Relaxed structures from a DFT study of the asymmetric 48.9° grain boundary (1 -4 0)/(-10 -2 7) (Σ51) in L12 Al3Sc

They can include metastable forms and reference structures, such as a clean host or a free molecule. Learned potentials proposed many of the starting structures, and made any amorphous part.

A form of the boundary (288 Al and 96 Sc atoms), relaxed in r2SCAN:
384
Lattice="12.2598 0 -0.0093 0 16.8495 -0.0095 0.5015 6.3392 32.869" pbc="T T T"
Al 0 0 0
Al 2.051 8.426 0.003
Al 6.13 8.425 0
Al 10.184 8.405 0.001
Al 4.076 16.848 0.008
Al 8.159 16.832 -0.013
Sc 2.033 1.991 0.523
Sc 6.125 1.995 0.521
Sc 10.228 1.991 0.512
Al 4.09 10.404 0.477
Al 8.171 10.402 0.476
Al 12.26 10.41 0.493
Al 4.078 3.98 1.031
Al 8.173 3.974 1.024
Al 12.259 3.973 1.029
Al 2.046 12.379 0.972
Al 6.128 12.372 0.954
Al 10.225 12.383 0.963
Al 8.186 14.374 1.45
Sc 2.036 5.954 1.519
Sc 6.127 5.956 1.529
Sc 10.212 5.955 1.518
Al 4.082 14.362 1.458
Al 12.266 14.361 1.471
Al 6.136 16.346 1.94
Al 4.086 7.928 2.025
Al 8.168 7.921 2.023
Al 12.248 7.926 1.99
Al 2.043 16.346 1.989
Al 10.232 16.352 1.965
Al 4.062 1.502 2.489
Al 8.193 1.488 2.463
Al 12.28 1.481 2.505
Sc 2.049 9.91 2.488
Sc 6.132 9.9 2.483
Sc 10.186 9.916 2.471
Al 8.168 11.911 2.949
Al 2.044 3.471 3.034
Al 6.113 3.49 3.011
Al 10.232 3.472 3.01
Al 4.105 11.906 2.95
Al 12.255 11.89 3.026
Sc 2.052 13.882 3.446
Sc 6.143 13.886 3.378
Sc 10.225 13.898 3.416
Al 8.169 5.446 3.53
Al 12.241 5.465 3.52
Al 4.082 5.461 3.552
Al 2.032 7.441 3.994
Al 6.131 7.426 4.043
Al 10.174 7.442 4.042
Al 4.099 15.836 3.964
Al 8.18 15.849 3.962
Al 12.282 15.854 4.013
Sc 6.102 0.987 4.339
Sc 10.251 0.972 4.44
Al 12.182 9.371 4.42
Sc 2.076 0.964 4.481
Al 4.102 9.433 4.487
Al 8.165 9.422 4.519
Al 2.115 11.463 4.913
Al 6.161 11.453 4.918
Al 8.198 2.927 4.971
Al 12.256 2.94 5.027
Al 10.078 11.465 4.955
Al 4.065 2.951 5.181
Sc 6.129 4.938 5.532
Sc 10.198 4.908 5.518
Sc 2.021 4.976 5.494
Al 4.165 13.407 5.52
Al 8.133 13.436 5.466
Al 12.25 13.501 5.508
Al 6.119 15.362 5.877
Al 12.193 6.989 5.969
Al 2.153 15.225 6.031
Al 10.206 15.382 6.011
Al 8.186 6.905 6.058
Al 4.043 6.97 6.2
Sc 1.974 9.074 6.348
Al 8.178 17.3 6.353
Sc 6.138 8.964 6.503
Al 12.185 11.043 6.471
Al 4.247 17.2 6.501
Sc 10.175 9.01 6.648
Al 12.315 17.318 6.558
Al 6.261 2.263 6.776
Al 8.042 11.067 6.93
Al 2.005 2.417 7.091
Al 10.194 2.215 7.152
Al 5.017 11.637 7.312
Al 12.197 4.469 7.408
Al 8.142 4.128 7.611
Sc 2.014 12.446 7.631
Sc 10.143 12.934 7.57
Al 7.929 15.026 7.812
Al 1.806 6.682 7.892
Al 6.104 6.41 8.035
Al 12.296 15.003 7.991
Al 10.409 6.433 8.177
Sc 3.727 4.609 8.281
Al 2.378 16.629 8.288
Sc 4.813 14.575 8.433
Al 8.086 8.196 8.488
Al 4.043 9.463 8.478
Al 11.851 10.915 8.972
Al 7.108 12.644 8.956
Al 5.662 2.689 9.107
Sc 7.879 17.73 9.211
Al 1.565 9.04 9.286
Sc 12.161 17.883 9.458
Al 3 2.062 9.646
Al 1.059 3.802 9.553
Al 9.927 15.515 9.567
Sc 10.371 3.788 9.703
Al 8.218 5.803 9.704
Sc 9.042 10.594 9.661
Al 2.253 14.192 9.668
Al 3.741 7.094 9.871
Al 11.069 8.531 9.948
Al 4.217 12.06 9.877
Al 5.058 17.023 10.084
Al 6.278 9.955 10.173
Al 5.665 5.191 10.439
Sc 11.859 13.528 10.374
Al 7.064 15.099 10.459
Sc 0.88 6.534 10.637
Al 1.623 11.541 10.723
Al 7.733 3.249 10.842
Al 9.103 13.125 10.945
Al 8.337 8.156 11.105
Sc 2.338 16.544 11.1
Al 3.013 4.667 11.183
Al 9.798 18.12 11.248
Al 10.389 6.159 11.423
Sc 3.652 9.585 11.363
Al 4.386 14.567 11.41
Al 11.118 11.067 11.638
Sc 4.995 2.652 11.72
Al 5.69 7.63 11.822
Sc 6.386 12.546 11.839
Al 11.858 16.039 11.814
Al 12.383 4.165 11.994
Al 0.91 9.078 12.063
Al 7.092 17.536 12.06
Al 1.606 14.057 12.329
Sc 7.711 5.65 12.442
Al 8.41 10.615 12.45
Al 2.234 19.052 12.396
Sc 9.108 15.541 12.541
Al 2.955 7.112 12.635
Al 9.771 3.669 12.762
Al 3.662 12.076 12.754
Sc 10.468 8.62 12.948
Al 4.376 17.02 12.957
Al 11.134 13.563 13.111
Al 4.994 5.158 13.195
Al 5.7 10.091 13.269
Sc 11.818 18.516 13.26
Al 0.23 6.628 13.444
Al 6.395 15.048 13.379
Al 7.06 3.157 13.639
Sc 0.924 11.564 13.598
Al 7.724 8.136 13.838
Al 1.606 16.546 13.815
Al 8.41 13.083 13.886
Sc 2.266 4.643 13.963
Al 2.959 9.597 14.129
Al 9.106 18.033 14.06
Al 9.789 6.145 14.295
Sc 3.659 14.551 14.251
Al 10.453 11.09 14.446
Al 4.31 19.503 14.475
Al 11.141 16.044 14.58
Sc 4.995 7.633 14.671
Al 5.7 12.575 14.743
Al 11.807 4.145 14.79
Al 0.241 9.108 14.946
Sc 6.39 17.53 14.916
Al 0.926 14.054 15.116
Al 7.034 5.648 15.166
Sc 7.725 10.601 15.274
Al 1.594 19.014 15.272
Al 8.425 15.544 15.388
Al 2.273 7.126 15.46
Sc 9.094 3.668 15.601
Al 2.972 12.078 15.605
Al 9.774 8.626 15.787
Al 3.653 17.025 15.764
Sc 10.45 13.568 15.925
Al 4.309 5.146 15.976
Al 5.007 10.105 16.124
Al 11.13 18.513 16.081
Al 5.699 15.038 16.225
Sc 11.812 6.628 16.268
Al 12.498 11.585 16.427
Al 6.368 20.01 16.427
Al 7.038 8.132 16.648
Sc 0.924 16.542 16.605
Al 7.729 13.065 16.749
Al 1.607 4.657 16.792
Sc 2.287 9.602 16.948
Al 8.427 18.024 16.897
Al 9.084 6.146 17.109
Al 2.963 14.544 17.085
Al 9.765 11.092 17.268
Sc 3.643 19.502 17.272
Al 10.463 16.044 17.413
Al 4.312 7.626 17.485
Al 11.143 4.156 17.601
Sc 5.011 12.569 17.599
Al 5.702 17.522 17.707
Al 11.811 9.116 17.756
Al 12.496 14.062 17.926
Sc 6.346 5.64 17.957
Al 7.037 10.595 18.13
Al 0.929 19.025 18.083
Sc 7.742 15.537 18.202
Al 1.596 7.126 18.293
Al 8.426 3.667 18.398
Al 2.284 12.08 18.427
Sc 9.077 8.619 18.622
Al 2.948 17.025 18.578
Al 9.778 13.573 18.744
Al 3.631 5.137 18.813
Sc 10.471 18.527 18.91
Al 4.327 10.087 18.987
Al 5.012 15.034 19.035
Al 11.131 6.625 19.058
Al 5.677 20.013 19.234
Sc 11.813 11.606 19.275
Al 12.506 16.542 19.429
Al 6.341 8.122 19.494
Sc 0.918 4.654 19.613
Al 7.037 13.079 19.604
Al 7.742 18.012 19.678
Al 1.603 9.607 19.762
Al 8.36 6.15 19.915
Sc 2.269 14.55 19.925
Al 9.074 11.094 20.119
Al 2.966 19.501 20.111
Al 9.781 16.059 20.238
Sc 3.628 7.629 20.332
Al 4.326 12.555 20.423
Sc 5.026 17.52 20.431
Al 10.502 4.118 20.477
Al 11.131 9.113 20.544
Al 5.644 5.634 20.813
Al 11.827 14.093 20.81
Al 0.354 19.005 20.879
Sc 6.35 10.624 21.034
Al 0.878 7.131 21.059
Al 7.046 15.54 21.051
Al 1.619 12.103 21.234
Sc 7.741 20.518 21.153
Al 2.347 17.011 21.45
Al 8.35 8.603 21.463
Sc 9.085 13.585 21.51
Al 2.939 5.05 21.625
Al 9.723 18.503 21.69
Sc 10.399 6.626 21.773
Al 4.399 15.014 21.768
Al 3.634 10.045 21.928
Al 5.004 19.921 22.031
Al 11.113 11.629 22.15
Sc 11.856 16.636 22.236
Al 5.673 8.071 22.414
Al 7.071 17.979 22.434
Sc 0.877 9.642 22.499
Al 6.459 13.215 22.7
Al 7.679 6.147 22.789
Al 1.667 14.639 22.925
Al 8.52 11.11 22.996
Al 8.996 16.076 23.002
Al 10.484 8.978 23.205
Sc 3.694 12.576 23.212
Al 4.519 17.367 23.169
Sc 2.366 19.382 23.17
Al 9.736 21.108 23.227
Al 2.809 7.655 23.306
Al 11.678 19.368 23.32
Sc 0.576 5.287 23.415
Al 11.171 14.13 23.587
Sc 4.858 5.441 23.662
Al 7.074 20.481 23.766
Al 5.628 10.526 23.917
Al 0.886 12.255 23.901
Sc 7.923 8.595 24.44
Al 8.693 13.707 24.395
Al 4.65 14.974 24.385
Al 10.359 6.541 24.585
Sc 9.01 18.561 24.592
Al 2.327 16.737 24.696
Al 6.633 16.76 24.838
Al 0.44 8.167 24.882
Al 10.931 16.488 24.981
Al 4.808 8.144 25.061
Sc 10.723 10.724 25.242
Sc 2.593 10.236 25.303
Al 4.594 19.042 25.262
Al 0.54 18.701 25.465
Al 7.72 11.533 25.561
Al 2.543 20.955 25.721
Al 10.731 20.753 25.781
Al 4.694 12.103 25.943
Al 6.476 20.907 26.097
Sc 2.561 14.16 26.225
Al 0.421 5.853 26.315
Al 8.49 5.97 26.371
Al 0.552 12.128 26.401
Sc 6.598 14.206 26.37
Al 4.559 5.87 26.52
Sc 10.762 14.096 26.524
Al 8.694 16.2 26.673
Al 10.584 7.945 26.842
Al 4.551 16.265 26.815
Al 2.531 7.788 26.862
Al 0.544 16.181 26.904
Al 6.618 7.808 26.996
Sc 6.608 18.232 27.341
Al 0.487 9.669 27.365
Al 4.603 9.734 27.407
Al 8.572 9.763 27.353
Sc 10.716 18.194 27.379
Sc 2.539 18.262 27.355
Al 8.671 20.219 27.692
Al 0.481 20.23 27.846
Al 2.659 11.705 27.918
Al 4.538 20.243 27.902
Al 6.576 11.717 27.954
Al 10.622 11.708 27.959
Al 4.571 13.748 28.354
Al 8.635 13.737 28.386
Sc 2.485 22.198 28.433
Sc 10.66 22.206 28.391
Al 0.554 13.799 28.453
Sc 6.634 22.183 28.534
Al 2.562 15.729 28.831
Al 6.606 15.744 28.83
Al 0.454 7.316 28.86
Al 4.557 7.321 28.911
Al 8.638 7.334 28.909
Al 10.705 15.729 28.879
Al 4.568 17.724 29.343
Al 8.655 17.71 29.321
Sc 10.684 9.288 29.427
Al 0.496 17.705 29.352
Sc 2.511 9.272 29.457
Sc 6.594 9.284 29.495
Al 0.482 11.28 29.847
Al 10.693 19.699 29.838
Al 4.568 11.259 29.924
Al 8.632 11.264 29.923
Al 2.504 19.698 29.863
Al 6.623 19.68 29.862
Sc 2.55 13.254 30.402
Sc 6.604 13.271 30.39
Sc 10.688 13.26 30.385
Al 4.544 21.682 30.409
Al 8.674 21.668 30.384
Al 12.716 21.689 30.359
Al 4.568 15.249 30.849
Al 8.65 15.242 30.848
Al 2.504 6.818 30.908
Al 6.601 6.824 30.933
Al 10.693 6.824 30.884
Al 0.489 15.244 30.883
Sc 6.61 17.214 31.344
Al 4.551 8.796 31.423
Al 8.655 8.808 31.415
Al 12.731 8.809 31.392
Sc 2.525 17.215 31.355
Sc 10.701 17.216 31.354
Al 4.563 19.196 31.849
Al 8.658 19.19 31.842
Al 12.737 19.197 31.834
Al 2.512 10.787 31.91
Al 6.609 10.798 31.919
Al 10.691 10.791 31.901
Sc 10.703 21.179 32.349
Al 4.565 12.768 32.397
Al 8.646 12.766 32.396
Al 12.737 12.76 32.371
Sc 2.508 21.179 32.361
Sc 6.611 21.175 32.351

A form of the boundary (288 Al and 96 Sc atoms), relaxed in r2SCAN:
384
Lattice="12.2598 0 -0.0141 0 16.8495 0.0037 0.6158 6.7598 32.7802" pbc="T T T"
Al 0 0 0
Al 8.182 0.008 0.02
Al 6.13 8.425 0
Al 10.214 8.421 0.014
Al 4.084 10.401 0.44
Sc 2.023 1.985 0.509
Sc 6.142 1.992 0.541
Sc 10.228 1.999 0.55
Al 8.17 10.405 0.465
Al 12.26 10.401 0.468
Al 2.049 12.377 0.924
Al 6.124 12.377 0.916
Al 10.212 12.379 0.937
Al 4.078 3.969 1.08
Al 8.194 3.976 1.07
Al 12.25 3.977 1.052
Al 4.081 14.384 1.437
Al 8.178 14.382 1.431
Al 12.267 14.357 1.439
Sc 2.024 5.963 1.515
Sc 6.143 5.952 1.539
Sc 10.218 5.949 1.562
Al 4.087 7.932 1.99
Al 8.173 7.908 2.047
Al 12.243 7.915 2.016
Al 2.036 16.357 2.002
Al 6.128 16.36 1.962
Al 10.236 16.37 1.995
Al 4.046 1.426 2.463
Al 8.202 1.491 2.537
Sc 2.04 9.9 2.454
Sc 6.134 9.895 2.457
Sc 10.188 9.902 2.463
Al 12.283 1.493 2.556
Al 4.099 11.902 2.897
Al 8.168 11.903 2.918
Al 1.966 3.483 3.013
Al 12.25 11.875 2.956
Al 6.225 3.512 3.051
Al 10.228 3.483 3.15
Sc 6.145 13.886 3.347
Sc 2.065 13.866 3.385
Sc 10.194 13.887 3.379
Al 4.08 5.54 3.56
Al 12.238 5.453 3.627
Al 8.192 5.445 3.663
Al 12.283 15.816 3.927
Al 2.035 7.419 4.005
Al 4.083 15.824 3.961
Al 8.172 15.872 3.994
Al 6.138 7.397 4.051
Al 10.175 7.417 4.118
Sc 6.059 1.026 4.432
Al 4.09 9.425 4.401
Al 12.187 9.373 4.431
Al 8.17 9.406 4.503
Sc 2.103 0.965 4.65
Al 4.082 3.092 4.558
Sc 10.291 17.784 4.562
Al 10.101 11.432 4.928
Al 2.081 11.475 4.873
Al 6.151 11.455 4.862
Al 8.207 2.964 5.016
Al 12.288 2.989 4.964
Al 12.227 13.394 5.316
Al 8.108 13.427 5.432
Al 4.177 13.326 5.473
Sc 2.054 4.9 5.65
Sc 6.055 4.855 5.731
Al 6.067 15.292 5.803
Sc 10.257 4.894 5.916
Al 12.247 7.041 5.945
Al 10.117 15.301 5.997
Al 4.034 6.991 6.108
Al 8.131 6.961 6.07
Al 2.234 15.04 6.104
Sc 2.06 9.121 6.317
Sc 6.064 9.041 6.4
Al 12.211 11.028 6.497
Al 12.332 16.799 6.459
Al 8.167 17.442 6.469
Sc 10.175 9.022 6.683
Al 3.801 2.425 6.936
Al 8.003 11.054 6.928
Al 5.218 11.759 7.347
Al 5.642 17.317 7.348
Sc 10.043 12.87 7.51
Sc 0.904 2.277 7.623
Al 8.364 3.362 7.749
Al 12.331 14.39 7.688
Sc 2.227 12.123 7.791
Al 7.869 15.074 7.795
Al 2.898 16.903 7.929
Al 6.043 6.694 8.046
Al 1.764 6.895 7.955
Al 10.394 18.231 8.037
Sc 3.782 4.936 8.371
Al 7.961 8.416 8.435
Al 11.196 6.439 8.459
Al 4.142 9.66 8.49
Sc 4.92 14.632 8.451
Al 5.829 2.929 8.664
Al 0.97 4.594 9.046
Al 11.873 11.139 9.005
Al 7.189 12.745 8.972
Al 0.244 16.544 9.078
Al 1.635 9.322 9.246
Al 8.463 5.867 9.287
Sc 7.804 17.732 9.318
Al 2.246 14.423 9.413
Al 9.881 15.678 9.515
Al 3.037 2.454 9.593
Sc 9.113 10.709 9.659
Sc 10.5 3.883 9.783
Al 3.808 7.368 9.885
Al 4.314 12.234 9.902
Al 11.174 8.746 9.984
Al 5.055 17.24 10.006
Al 6.35 10.159 10.24
Sc 11.88 13.783 10.341
Al 5.788 5.407 10.36
Al 0.308 18.883 10.425
Al 7.072 15.219 10.491
Al 7.803 3.413 10.698
Sc 0.989 6.87 10.702
Al 1.662 11.809 10.737
Al 9.137 13.285 10.938
Sc 2.354 16.839 10.913
Al 8.416 8.283 11.017
Al 3.017 4.887 11.133
Al 9.855 18.248 11.174
Al 4.379 14.776 11.345
Al 10.474 6.345 11.356
Sc 3.7 9.818 11.353
Sc 5.072 2.889 11.556
Al 11.157 11.3 11.637
Al 5.774 7.83 11.799
Sc 6.421 12.749 11.849
Al 11.87 16.295 11.757
Al 0.261 4.419 11.914
Al 7.099 17.736 12.046
Al 0.963 9.344 12.068
Al 1.665 14.307 12.234
Sc 7.803 5.83 12.322
Al 8.45 10.793 12.421
Al 2.34 19.274 12.416
Sc 9.143 15.755 12.491
Al 3.04 7.351 12.637
Al 9.825 3.871 12.7
Al 3.707 12.304 12.737
Sc 10.515 8.822 12.909
Al 4.386 17.264 12.887
Al 5.062 5.374 13.118
Al 11.177 13.791 13.071
Al 5.758 10.295 13.25
Sc 11.864 18.766 13.224
Al 6.421 15.262 13.347
Al 0.287 6.862 13.445
Al 7.106 3.375 13.561
Sc 0.974 11.808 13.57
Al 1.654 16.779 13.727
Al 7.78 8.328 13.786
Sc 2.333 4.884 13.932
Al 8.455 13.288 13.855
Al 9.143 18.252 14.021
Al 3.015 9.825 14.109
Al 9.834 6.352 14.244
Sc 3.695 14.781 14.204
Al 10.501 11.301 14.412
Al 4.382 19.742 14.402
Al 11.177 16.275 14.543
Sc 5.057 7.847 14.641
Al 11.862 4.378 14.731
Al 5.747 12.8 14.711
Al 0.29 9.333 14.917
Sc 6.424 17.755 14.87
Al 7.096 5.857 15.099
Al 0.972 14.292 15.053
Sc 7.776 10.81 15.238
Al 1.657 19.247 15.22
Al 8.457 15.765 15.337
Al 2.33 7.349 15.436
Sc 9.142 3.882 15.554
Al 3.018 12.311 15.564
Al 9.827 8.835 15.747
Al 3.698 17.264 15.7
Al 4.374 5.367 15.93
Sc 10.499 13.788 15.869
Al 11.181 18.744 16.034
Al 5.062 10.326 16.088
Sc 11.859 6.845 16.242
Al 5.738 15.272 16.178
Al 6.419 3.383 16.39
Al 12.549 11.808 16.376
Sc 0.979 16.772 16.538
Al 7.1 8.344 16.601
Al 1.657 4.872 16.745
Al 7.776 13.291 16.691
Al 8.464 18.25 16.849
Sc 2.339 9.828 16.911
Al 3.011 14.782 17.032
Al 9.14 6.352 17.079
Al 9.82 11.306 17.215
Sc 3.696 19.734 17.225
Al 10.508 16.268 17.343
Al 4.38 7.851 17.442
Sc 5.062 12.807 17.541
Al 11.181 4.37 17.559
Al 11.866 9.325 17.727
Al 5.742 17.76 17.681
Sc 6.414 5.861 17.91
Al 12.547 14.283 17.862
Al 0.976 19.239 18.048
Al 7.091 10.816 18.068
Sc 7.781 15.769 18.138
Al 1.661 7.341 18.236
Al 8.456 3.874 18.378
Al 2.337 12.315 18.367
Al 3.004 17.265 18.536
Sc 9.143 8.836 18.576
Al 9.823 13.792 18.671
Al 3.695 5.365 18.759
Sc 10.505 18.732 18.848
Al 4.383 10.328 18.924
Al 5.058 15.289 18.993
Al 11.184 6.837 19.053
Sc 11.864 11.809 19.21
Al 5.732 20.241 19.219
Al 12.551 16.754 19.334
Al 6.417 8.354 19.433
Al 7.08 13.321 19.53
Sc 0.974 4.85 19.555
Al 1.661 9.826 19.709
Al 7.776 18.242 19.661
Al 8.452 6.353 19.893
Sc 2.323 14.794 19.871
Al 9.131 11.313 20.042
Al 9.798 16.265 20.142
Al 3.013 19.745 20.08
Sc 3.695 7.862 20.288
Al 10.498 4.343 20.364
Al 4.388 12.823 20.358
Al 11.173 9.31 20.545
Sc 5.035 17.786 20.458
Al 5.739 5.88 20.734
Al 11.875 14.272 20.711
Sc 6.416 10.868 20.93
Al 12.577 19.198 20.865
Al 0.968 7.321 21.022
Al 7.064 15.786 20.981
Al 1.681 12.316 21.143
Sc 7.766 20.728 21.224
Al 8.459 8.841 21.434
Sc 9.138 13.798 21.427
Al 2.364 17.271 21.423
Al 2.983 5.368 21.606
Al 9.821 18.73 21.647
Al 3.701 10.332 21.841
Al 4.422 15.333 21.762
Sc 10.484 6.777 21.866
Al 11.176 11.808 22.043
Sc 11.849 16.746 22.077
Al 5.035 20.203 22.082
Al 5.766 8.398 22.288
Al 12.53 4.733 22.355
Sc 0.958 9.833 22.438
Al 7.05 18.21 22.419
Al 6.488 13.458 22.54
Al 7.783 6.377 22.773
Al 1.664 14.871 22.795
Al 8.524 11.382 22.878
Al 9.03 16.248 22.894
Sc 2.338 19.733 22.996
Sc 3.725 12.908 23.121
Al 9.801 21.162 23.187
Al 2.957 7.938 23.264
Al 10.592 9.194 23.366
Sc 5.034 5.884 23.462
Al 11.203 14.294 23.533
Al 4.375 17.749 23.492
Al 12.594 7.073 23.701
Al 11.868 19.022 23.733
Al 5.649 10.871 23.807
Al 0.965 12.477 23.775
Al 7.009 20.688 24.116
Sc 7.918 8.985 24.329
Al 8.696 13.957 24.289
Al 4.877 15.201 24.344
Al 1.642 17.178 24.32
Sc 9.056 18.681 24.408
Al 2.444 5.385 24.742
Al 6.795 16.922 24.734
Al 9.94 6.713 24.85
Al 11.074 16.721 24.825
Al 4.969 8.542 24.985
Sc 10.611 11.493 24.988
Al 4.474 20.255 25.03
Al 0.507 9.226 25.092
Sc 11.934 21.34 25.156
Sc 2.795 10.747 25.269
Al 7.195 6.299 25.431
Al 7.62 11.857 25.432
Al 9.036 21.191 25.844
Al 4.834 12.562 25.851
Sc 2.663 14.594 26.096
Al 4.671 6.174 26.311
Al 0.506 6.818 26.32
Al 0.627 12.589 26.282
Sc 6.774 14.575 26.379
Sc 10.778 14.495 26.462
Al 10.604 8.576 26.675
Al 8.804 16.625 26.671
Al 4.707 16.656 26.71
Al 2.721 8.316 26.783
Al 0.591 16.575 26.834
Sc 2.581 18.723 26.863
Al 6.771 8.325 26.976
Sc 6.783 18.762 27.048
Sc 10.784 18.716 27.129
Al 4.729 10.189 27.347
Al 8.661 10.291 27.307
Al 0.611 10.223 27.464
Al 0.55 20.627 27.815
Al 4.631 20.652 27.763
Al 10.757 12.141 27.906
Al 2.737 12.184 27.851
Al 6.687 12.161 27.918
Sc 10.735 5.802 28.126
Sc 2.547 5.832 28.217
Al 8.756 20.524 28.221
Al 0.651 14.244 28.348
Al 4.668 14.21 28.276
Sc 6.779 22.591 28.347
Al 8.747 14.192 28.378
Al 2.663 16.2 28.662
Al 6.7 16.219 28.729
Al 4.666 7.744 28.786
Al 8.755 7.792 28.819
Al 10.803 16.197 28.774
Al 0.555 7.801 28.853
Al 4.646 18.171 29.117
Al 8.758 18.077 29.22
Al 0.6 18.164 29.153
Sc 2.644 9.73 29.4
Sc 6.693 9.73 29.433
Sc 10.773 9.751 29.394
Al 2.61 20.134 29.629
Al 6.613 20.105 29.729
Al 0.587 11.742 29.823
Al 10.872 20.133 29.766
Al 4.67 11.714 29.862
Al 8.739 11.715 29.883
Al 4.636 22.126 30.242
Al 12.815 22.123 30.209
Sc 2.65 13.714 30.316
Sc 6.704 13.721 30.322
Sc 10.798 13.716 30.325
Al 8.792 22.19 30.316
Al 4.665 15.708 30.732
Al 2.602 7.247 30.784
Al 6.71 7.257 30.817
Al 10.802 7.26 30.778
Al 0.595 15.701 30.764
Al 8.751 15.685 30.789
Sc 2.62 17.667 31.217
Sc 6.694 17.664 31.241
Al 4.66 9.235 31.348
Al 8.757 9.233 31.343
Al 12.831 9.26 31.327
Sc 10.814 17.654 31.265
Al 4.644 19.64 31.709
Al 8.76 19.648 31.7
Al 12.848 19.639 31.713
Al 2.626 11.238 31.842
Al 6.714 11.239 31.863
Al 10.788 11.239 31.855
Sc 2.61 21.617 32.229
Sc 6.696 21.625 32.238
Al 4.668 13.212 32.314
Al 8.754 13.215 32.339
Al 12.837 13.216 32.297
Sc 10.815 21.632 32.271
Al 4.656 6.759 32.755
Al 2.624 15.195 32.765
